Relaxed structures from a DFT study of the gas-phase silylation Ga(CH3)3 + Si2H6 → Ga(SiH3)(CH3)2 + SiH3CH3

They can include metastable forms and fragments. Learned potentials proposed many of the starting structures.

A free molecule (2 C, 1 Ga, 9 H and 1 Si atoms, singlet), relaxed in ωB97X-D3(BJ):
13
pbc="F F F"
Ga 0.127 -0.003 0.048
C 1.615 1.188 -0.456
H 1.943 1.778 0.416
H 1.365 1.881 -1.272
H 2.483 0.584 -0.772
C 0.409 -1.225 1.57
H -0.447 -1.885 1.769
H 1.297 -1.854 1.389
H 0.617 -0.642 2.483
Si -1.98 0.036 -1.11
H -2.515 -1.338 -1.341
H -2.997 0.761 -0.291
H -1.917 0.72 -2.433
